Relaxed crystal structures

Li3LaGa2 (C2/m), relaxed in r2SCAN:
{"group": "C2/m", "cell": {"a": 13.398, "b": 4.438, "c": 9.167, "beta": 119.01}, "sites": [["Li", "4i", 0.0586, 0, 0.4067], ["Li", "4i", 0.256, 0, 0.4174], ["Li", "4i", 0.4164, 0, 0.3175], ["La", "4i", 0.1186, 0, 0.9975], ["Ga", "4i", 0.2136, 0, 0.7392], ["Ga", "4i", 0.4089, 0, 0.761]]}

Li2ScGa (Fm-3m), relaxed in r2SCAN:
{"group": "Fm-3m", "cell": {"a": 6.316}, "sites": [["Ga", "4a", 0, 0, 0], ["Sc", "4b", 0.5, 0.5, 0.5], ["Li", "8c", 0.25, 0.25, 0.25]]}

Li2ScGa (F-43m), relaxed in r2SCAN:
{"group": "F-43m", "cell": {"a": 6.512}, "sites": [["Li", "4a", 0, 0, 0], ["Li", "4c", 0.25, 0.25, 0.25], ["Sc", "4b", 0.5, 0.5, 0.5], ["Ga", "4d", 0.75, 0.75, 0.75]]}

LiSc3Ga2H4 (P4/mmm), relaxed in r2SCAN:
{"group": "P4/mmm", "cell": {"a": 3.317, "c": 11.071}, "sites": [["Li", "1a", 0, 0, 0], ["Ga", "2h", 0.5, 0.5, 0.1243], ["Sc", "2g", 0, 0, 0.284], ["H", "4i", 0, 0.5, 0.3906], ["Sc", "1d", 0.5, 0.5, 0.5]]}

Li2Sc2TiGa2H4 (I4/mmm), relaxed in r2SCAN:
{"group": "I4/mmm", "cell": {"a": 3.194, "c": 26.072}, "sites": [["Ti", "2a", 0, 0, 0], ["H", "8g", 0, 0.5, 0.0419], ["Sc", "4e", 0, 0, 0.4099], ["Ga", "4e", 0, 0, 0.162], ["Li", "4e", 0, 0, 0.282]]}

CaScGaH2 (I4mm), relaxed in r2SCAN:
{"group": "I4mm", "cell": {"a": 3.409, "c": 12.856}, "sites": [["Ga", "2a", 0, 0, 0], ["Sc", "2a", 0, 0, 0.638], ["Ca", "2a", 0, 0, 0.3401], ["H", "4b", 0, 0.5, 0.2249]]}

Li11CoGa4 (P-43m), relaxed in r2SCAN:
{"group": "P-43m", "cell": {"a": 6.24}, "sites": [["Co", "1a", 0, 0, 0], ["Ga", "4e", 0.227, 0.227, 0.227], ["Li", "4e", 0.7607, 0.7607, 0.7607], ["Li", "1b", 0.5, 0.5, 0.5], ["Li", "3c", 0, 0.5, 0.5], ["Li", "3d", 0.5, 0, 0]]}

Li11RhGa4 (P-43m), relaxed in r2SCAN:
{"group": "P-43m", "cell": {"a": 6.251}, "sites": [["Rh", "1a", 0, 0, 0], ["Ga", "4e", 0.2313, 0.2313, 0.2313], ["Li", "4e", 0.7568, 0.7568, 0.7568], ["Li", "1b", 0.5, 0.5, 0.5], ["Li", "3c", 0, 0.5, 0.5], ["Li", "3d", 0.5, 0, 0]]}

Li19Sc4RhGa8 (F-43m), relaxed in r2SCAN:
{"group": "F-43m", "cell": {"a": 12.724}, "sites": [["Rh", "4a", 0, 0, 0], ["Ga", "16e", 0.1173, 0.1173, 0.1173], ["Ga", "16e", 0.633, 0.633, 0.633], ["Sc", "16e", 0.8766, 0.8766, 0.8766], ["Li", "16e", 0.3774, 0.3774, 0.3774], ["Li", "4b", 0.5, 0.5, 0.5], ["Li", "4c", 0.25, 0.25, 0.25], ["Li", "4d", 0.75, 0.75, 0.75], ["Li", "24f", 0.2605, 0, 0], ["Li", "24g", 0.0134, 0.25, 0.25]]}

Li19Sc4RhGe8 (F-43m), no spin, relaxed in r2SCAN:
{"group": "F-43m", "cell": {"a": 12.475}, "sites": [["Rh", "4a", 0, 0, 0], ["Ge", "16e", 0.1209, 0.1209, 0.1209], ["Ge", "16e", 0.6303, 0.6303, 0.6303], ["Sc", "16e", 0.8762, 0.8762, 0.8762], ["Li", "16e", 0.3757, 0.3757, 0.3757], ["Li", "4b", 0.5, 0.5, 0.5], ["Li", "4c", 0.25, 0.25, 0.25], ["Li", "4d", 0.75, 0.75, 0.75], ["Li", "24f", 0.2614, 0, 0], ["Li", "24g", 0.0127, 0.25, 0.25]]}

Li3Sc5Ga3H5 (Imm2), relaxed in r2SCAN:
{"group": "Imm2", "cell": {"a": 3.31, "b": 3.325, "c": 40.895}, "sites": [["Li", "2a", 0, 0, 0], ["Li", "2a", 0, 0, 0.5437], ["Li", "2a", 0, 0, 0.4548], ["Ga", "2a", 0, 0, 0.0762], ["Ga", "2a", 0, 0, 0.7199], ["Ga", "2a", 0, 0, 0.9213], ["Sc", "2a", 0, 0, 0.6203], ["Sc", "2a", 0, 0, 0.1785], ["Sc", "2a", 0, 0, 0.2624], ["Sc", "2a", 0, 0, 0.82], ["Sc", "2a", 0, 0, 0.3778], ["H", "2b", 0, 0.5, 0.1491], ["H", "2b", 0, 0.5, 0.6489], ["H", "2b", 0, 0.5, 0.2906], ["H", "2b", 0, 0.5, 0.7913], ["H", "2b", 0, 0.5, 0.3491]]}

Li4MgTiGa2 (P-4m2), relaxed in PBEsol:
{"group": "P-4m2", "cell": {"a": 4.472, "c": 6.352}, "sites": [["Ti", "1a", 0, 0, 0], ["Mg", "1c", 0.5, 0.5, 0.5], ["Ga", "2g", 0, 0.5, 0.2235], ["Li", "1b", 0.5, 0.5, 0], ["Li", "1d", 0, 0, 0.5], ["Li", "2g", 0, 0.5, 0.7547]]}

Li2Sc3Ti2Ga3H8 (P4/mmm), relaxed in r2SCAN:
{"group": "P4/mmm", "cell": {"a": 3.236, "c": 18.342}, "sites": [["Ga", "1a", 0, 0, 0], ["Li", "2h", 0.5, 0.5, 0.0771], ["Ga", "2g", 0, 0, 0.1551], ["Ti", "2h", 0.5, 0.5, 0.2415], ["H", "4i", 0, 0.5, 0.2973], ["Sc", "2g", 0, 0, 0.3674], ["H", "4i", 0, 0.5, 0.4331], ["Sc", "1d", 0.5, 0.5, 0.5]]}

LiSc2CuGaH (P4/nmm), relaxed in r2SCAN:
{"group": "P4/nmm", "origin": 2, "cell": {"a": 3.347, "c": 15.921}, "sites": [["H", "2a", 0.75, 0.25, 0], ["Sc", "2c", 0.25, 0.25, 0.0724], ["Ga", "2c", 0.25, 0.25, 0.8199], ["Sc", "2c", 0.25, 0.25, 0.2822], ["Cu", "2c", 0.25, 0.25, 0.6329], ["Li", "2c", 0.25, 0.25, 0.4592]]}

LiSc2GaH2 (P63/mmc), relaxed in PBEsol:
{"group": "P6_3/mmc", "cell": {"a": 3.125, "c": 19.069}, "sites": [["Li", "2a", 0, 0, 0], ["Ga", "2b", 0, 0, 0.25], ["Sc", "4f", "1/3", "2/3", 0.1324], ["H", "4f", "1/3", "2/3", 0.5661]]}

Li2MgTiCu2Ga2 (P-4m2), relaxed in PBEsol:
{"group": "P-4m2", "cell": {"a": 4.232, "c": 6.029}, "sites": [["Ti", "1a", 0, 0, 0], ["Mg", "1c", 0.5, 0.5, 0.5], ["Cu", "2g", 0, 0.5, 0.2382], ["Ga", "1b", 0.5, 0.5, 0], ["Ga", "1d", 0, 0, 0.5], ["Li", "2g", 0, 0.5, 0.7462]]}

Li3Sc3MgCu4Ga4 (R3m), relaxed in PBEsol:
{"group": "R3m", "cell": {"a": 8.618, "c": 10.514}, "sites": [["Li", "9b", 0.1751, 0.8249, 0.3333], ["Cu", "9b", 0.8351, 0.1649, 0.1613], ["Cu", "3a", 0, 0, 0.4963], ["Ga", "3a", 0, 0, 0.2499], ["Ga", "9b", 0.1631, 0.8369, 0.5797], ["Mg", "3a", 0, 0, 0.7939], ["Sc", "9b", 0.8233, 0.1767, 0.4065]]}

Li3Sc4Cu4BeGa3 (R3m), relaxed in r2SCAN:
{"group": "R3m", "cell": {"a": 8.609, "c": 10.568}, "sites": [["Li", "9b", 0.1606, 0.8394, 0.3333], ["Cu", "9b", 0.8348, 0.1652, 0.1716], ["Cu", "3a", 0, 0, 0.4943], ["Be", "3a", 0, 0, 0.2562], ["Ga", "9b", 0.1625, 0.8375, 0.5818], ["Sc", "3a", 0, 0, 0.7667], ["Sc", "9b", 0.8171, 0.1829, 0.4124]]}

Li7Sc8Cu8BeGa6Al (R3m), relaxed in PBEsol:
{"group": "R3m", "cell": {"a": 8.623, "c": 21.092}, "sites": [["Li", "3a", 0, 0, 0.5], ["Li", "9b", 0.8269, 0.1731, 0.1636], ["Li", "9b", 0.1752, 0.8248, 0.3326], ["Al", "3a", 0, 0, 0.1249], ["Be", "3a", 0, 0, 0.6217], ["Ga", "9b", 0.836, 0.164, 0.2901], ["Ga", "9b", 0.1675, 0.8325, 0.456], ["Cu", "3a", 0, 0, 0.2478], ["Cu", "3a", 0, 0, 0.7469], ["Cu", "9b", 0.8353, 0.1647, 0.4168], ["Cu", "9b", 0.1601, 0.8399, 0.581], ["Sc", "3a", 0, 0, 0.3724], ["Sc", "3a", 0, 0, 0.8882], ["Sc", "9b", 0.833, 0.167, 0.5407], ["Sc", "9b", 0.1801, 0.8199, 0.7026]]}

Li5Sc6Cu6BeGa4Al (P1), relaxed in r2SCAN:
{"group": "P1", "cell": {"a": 7.502, "b": 7.506, "c": 7.503, "alpha": 99.66, "beta": 99.65, "gamma": 119.98}, "sites": [["Li", "1a", 0.3333, 0.6667, 0], ["Li", "1a", 0.6727, 0.3417, 0.0259], ["Li", "1a", 0.4869, 0.5066, 0.5336], ["Li", "1a", 0.8675, 0.1947, 0.5365], ["Li", "1a", 0.1775, 0.8372, 0.5347], ["Ga", "1a", 0.8805, 0.8833, 0.6448], ["Ga", "1a", 0.3872, 0.3917, 0.1536], ["Ga", "1a", 0.7103, 0.0496, 0.1554], ["Ga", "1a", 0.0531, 0.7105, 0.1551], ["Be", "1a", 0.2146, 0.5529, 0.6492], ["Al", "1a", 0.5497, 0.2181, 0.6534], ["Cu", "1a", 0.7531, 0.7524, 0.2796], ["Cu", "1a", 0.0954, 0.4356, 0.2933], ["Cu", "1a", 0.4334, 0.0955, 0.283], ["Cu", "1a", 0.2725, 0.2838, 0.7623], ["Cu", "1a", 0.5563, 0.916, 0.7752], ["Cu", "1a", 0.9345, 0.5659, 0.7783], ["Sc", "1a", 0.1206, 0.1177, 0.3653], ["Sc", "1a", 0.6777, 0.6746, 0.9126], ["Sc", "1a", 0.2646, 0.9749, 0.9142], ["Sc", "1a", 0.967, 0.2638, 0.9177], ["Sc", "1a", 0.798, 0.4692, 0.4065], ["Sc", "1a", 0.4689, 0.8031, 0.3994]]}
